Relaxed structures from a DFT study of the gas-phase ligand exchange MoO2Br2 + SiH(CH3)3 → MoH(O)2Br + SiBr(CH3)3

They can include metastable forms and fragments. Learned potentials proposed many of the starting structures.

A free molecule (1 Br, 3 C, 9 H and 1 Si atoms, singlet), relaxed in ωB97X-D3(BJ):
14
pbc="F F F"
C -0.957 0.667 -1.351
H -0.457 0.712 -2.33
H -1.961 0.24 -1.499
H -1.071 1.697 -0.973
Si 0.029 -0.355 -0.149
C -0.838 -0.515 1.49
H -0.268 -1.162 2.174
H -0.949 0.475 1.962
H -1.841 -0.95 1.362
C 1.759 0.298 0.05
H 2.346 -0.344 0.725
H 1.737 1.316 0.475
H 2.277 0.34 -0.92
Br 0.194 -2.416 -1.015

The products' complex (2 Br, 3 C, 10 H, 1 Mo, 2 O and 1 Si atoms, singlet), relaxed in ωB97X-D3(BJ):
19
pbc="F F F"
Mo -0.711 2.888 1.136
Br -2.961 1.971 1.153
Br -0.552 1.277 -1.331
O -0.836 4.185 2.169
O 0.457 1.88 1.767
C 1.964 -0.498 -0.088
H 2.072 0.263 0.699
H 2.548 -0.185 -0.967
H 2.382 -1.447 0.285
Si 0.18 -0.736 -0.526
H 0.025 3.762 -0.121
C -0.057 -1.887 -1.965
H 0.519 -1.553 -2.842
H -1.118 -1.952 -2.251
H 0.288 -2.898 -1.693
C -0.889 -1.187 0.918
H -0.612 -2.199 1.26
H -0.749 -0.49 1.756
H -1.953 -1.194 0.641
